Relaxed surfaces of CoNi3Si4 (Pm)

Miller indices refer to the conventional cell with roughly a = 5.1 Å, b = 3.3 Å, c = 5.7 Å, beta = 90.2°. A slab's termination, or an adsorbate's site, needn't be the most stable one. Unless it was free, the lattice is the bulk crystal's, which may come from another functional.

A (011) slab (3 Co, 9 Ni and 12 Si atoms), relaxed in RPBE with the first 14 atoms held:
24
Lattice="5.2447 0 0 -0.0177 6.6261 0 0 0 21.5846" pbc="T T F"
Si 1.652 2.857 5.975
Si 0.854 6.215 5.95
Ni 2.624 0.88 6.624
Ni 5.195 4.214 6.619
Co 0.053 1.519 6.858
Ni 2.516 4.832 6.856
Si 3.584 2.852 7.568
Si 4.242 6.201 7.602
Si 1.592 1.362 8.603
Si 0.882 4.719 8.628
Ni 5.168 2.728 9.377
Ni 2.611 6.03 9.371
Co 5.241 0.002 9.71
Ni 2.55 3.313 9.709
Si 3.564 1.334 10.431
Si 4.244 4.676 10.432
Si 0.921 3.207 11.506
Si 1.564 6.512 11.493
Ni 5.144 1.25 12.239
Ni 2.619 4.553 12.198
Ni 2.587 1.864 12.43
Co 5.175 5.175 12.399
Si 4.292 3.236 13.106
Si 3.494 6.493 13.105

A (011) slab with CO added as an adsorbate (1 C, 3 Co, 9 Ni, 1 O and 12 Si atoms), relaxed in RPBE with the first 14 atoms held:
26
Lattice="5.2447 0 0 -0.0177 6.6261 0 0 0 21.5846" pbc="T T F"
Si 1.652 2.857 5.975
Si 0.854 6.215 5.95
Ni 2.624 0.88 6.624
Ni 5.195 4.214 6.619
Co 0.053 1.519 6.858
Ni 2.516 4.832 6.856
Si 3.584 2.852 7.568
Si 4.242 6.201 7.602
Si 1.592 1.362 8.603
Si 0.882 4.719 8.628
Ni 5.168 2.728 9.377
Ni 2.611 6.03 9.371
Co 5.241 0.002 9.71
Ni 2.55 3.313 9.709
Si 3.548 1.327 10.408
Si 4.264 4.688 10.506
Si 0.906 3.141 11.492
Si 1.499 6.397 11.467
Ni 5.119 1.17 12.197
Ni 2.613 4.476 12.201
Ni 2.528 1.772 12.424
Co 5.198 5.072 12.755
Si 4.22 3.086 13.075
Si 3.433 6.446 13.071
C 0.527 5.184 14.437
O 0.863 5.233 15.547

A (011) slab with CO added as an adsorbate (1 C, 3 Co, 9 Ni, 1 O and 12 Si atoms), relaxed in RPBE with the first 14 atoms held:
26
Lattice="5.2447 0 0 -0.0177 6.6261 0 0 0 21.5846" pbc="T T F"
Si 4.298 3.207 5.954
Si 3.492 6.469 5.955
Ni 2.585 1.839 6.621
Co 5.185 5.152 6.636
Ni 5.144 1.225 6.831
Ni 2.626 4.528 6.867
Si 0.929 3.181 7.567
Si 1.562 6.485 7.583
Si 3.546 1.329 8.622
Si 4.274 4.676 8.603
Co 5.241 0.002 9.375
Ni 2.55 3.313 9.376
Ni 5.168 2.728 9.708
Ni 2.611 6.03 9.714
Si 0.906 4.728 10.394
Si 1.541 1.343 10.491
Si 3.598 2.834 11.484
Si 4.283 6.277 11.48
Ni 2.561 4.846 12.16
Ni 5.196 4.232 12.394
Ni 2.588 0.901 12.458
Co 5.195 1.545 12.706
Si 1.704 2.933 13.081
Si 0.922 6.137 13.17
C 4.584 1.606 14.37
O 4.269 1.648 15.489

A (011) slab (3 Co, 9 Ni and 12 Si atoms), relaxed in RPBE with the first 14 atoms held:
24
Lattice="5.2447 0 0 -0.0177 6.6261 0 0 0 21.5846" pbc="T T F"
Si 1.652 2.857 5.975
Si 0.854 6.215 5.95
Ni 2.624 0.88 6.624
Ni 5.195 4.214 6.619
Co 0.053 1.519 6.858
Ni 2.516 4.832 6.856
Si 3.584 2.852 7.568
Si 4.242 6.201 7.602
Si 1.592 1.362 8.603
Si 0.882 4.719 8.628
Ni 5.168 2.728 9.377
Ni 2.611 6.03 9.371
Co 5.241 0.002 9.71
Ni 2.55 3.313 9.709
Si 3.565 1.336 10.428
Si 4.244 4.674 10.426
Si 0.922 3.208 11.501
Si 1.564 6.519 11.49
Ni 5.144 1.255 12.243
Ni 2.617 4.557 12.194
Ni 2.591 1.869 12.429
Co 5.172 5.181 12.391
Si 4.293 3.245 13.105
Si 3.493 6.496 13.102
